Relaxed crystal structures

AgBiP2Se6 (R-3), relaxed in r2SCAN+D4:
{"group": "R-3", "cell": {"a": 6.673, "c": 40.329}, "sites": [["Ag", "6c", 0, 0, 0.0927], ["Bi", "6c", 0, 0, 0.4127], ["P", "6c", 0, 0, 0.2225], ["P", "6c", 0, 0, 0.2787], ["Se", "18f", -0.0007, 0.3727, 0.6271], ["Se", "18f", 0.0123, 0.6483, 0.872]]}

Ag2PS3 (P-31m), relaxed in r2SCAN+D4:
{"group": "P-31m", "cell": {"a": 6.734, "c": 6.85}, "sites": [["Ag", "4h", "1/3", "2/3", 0.206], ["P", "2e", 0, 0, 0.1671], ["S", "6k", 0.2856, 0, 0.2639]]}

Ag2PS3 (P312), relaxed in r2SCAN+D4:
{"group": "P312", "cell": {"a": 6.228, "c": 7.602}, "sites": [["Ag", "1a", 0, 0, 0], ["Ag", "3k", 0.16, 0.84, 0.5], ["P", "2h", "1/3", "2/3", 0.1477], ["S", "6l", 0.0081, 0.3589, 0.2157]]}

Ag2PSe3 (P312), relaxed in r2SCAN+D4:
{"group": "P312", "cell": {"a": 6.487, "c": 7.722}, "sites": [["Ag", "1a", 0, 0, 0], ["Ag", "3k", 0.1542, 0.8458, 0.5], ["P", "2h", "1/3", "2/3", 0.1456], ["Se", "6l", -0.0126, 0.3548, 0.2164]]}

Ag2PS3 (P-1), relaxed in r2SCAN+D4:
{"group": "P-1", "cell": {"a": 6.374, "b": 6.438, "c": 7.339, "alpha": 79.33, "beta": 103.25, "gamma": 121.19}, "sites": [["Ag", "2i", 0.2323, 0.378, 0.4976], ["Ag", "2i", 0.262, 0.6257, -0.0575], ["P", "2i", 0.0226, 0.008, 0.1571], ["S", "2i", 0.3415, 0.3375, 0.2096], ["S", "2i", -0.283, -0.0159, 0.2141], ["S", "2i", 0.0678, -0.2792, 0.2866]]}

LiAgPS3 (P-31m), relaxed in r2SCAN+D4:
{"group": "P-31m", "cell": {"a": 6.145, "c": 6.787}, "sites": [["Li", "2c", "1/3", "2/3", 0], ["Ag", "2d", "1/3", "2/3", 0.5], ["P", "2e", 0, 0, 0.1657], ["S", "6k", 0.321, 0, 0.2373]]}

AgAuPS3 (C2), relaxed in r2SCAN+D4:
{"group": "C2", "cell": {"a": 6.256, "b": 10.89, "c": 7.615, "beta": 88.04}, "sites": [["Ag", "2a", 0, 0, 0], ["Ag", "2b", 0, 0.1502, 0.5], ["Au", "4c", 0.2458, -0.0845, 0.5024], ["P", "4c", -0.0096, 0.329, 0.1477], ["S", "4c", -0.1722, 0.1748, 0.2157], ["S", "4c", -0.1949, -0.1714, 0.2185], ["S", "4c", 0.3336, -0.0119, 0.2189]]}

AgAuPS3 (C2), relaxed in r2SCAN+D4:
{"group": "C2", "cell": {"a": 6.261, "b": 11.285, "c": 7.654, "beta": 103.92}, "sites": [["Au", "2a", 0, -0.005, 0], ["Au", "2b", 0, 0.1908, 0.5], ["Ag", "4c", 0.2374, -0.029, 0.4601], ["P", "4c", 0.0009, 0.3481, 0.1492], ["S", "4c", -0.1783, 0.2055, 0.1958], ["S", "4c", -0.1837, -0.1553, 0.2892], ["S", "4c", 0.3568, 0.0105, 0.1819]]}

Ag2PSe3 (P-1), relaxed in r2SCAN+D4:
{"group": "P-1", "cell": {"a": 6.635, "b": 6.718, "c": 7.49, "alpha": 79.83, "beta": 102.45, "gamma": 120.7}, "sites": [["Ag", "2i", 0.2373, 0.3715, 0.5056], ["Ag", "2i", 0.2425, 0.6191, -0.0641], ["P", "2i", 0.0245, 0.0084, 0.1545], ["Se", "2i", 0.3516, 0.3501, 0.2055], ["Se", "2i", -0.2937, -0.0226, 0.2202], ["Se", "2i", 0.0818, -0.2838, 0.2923]]}
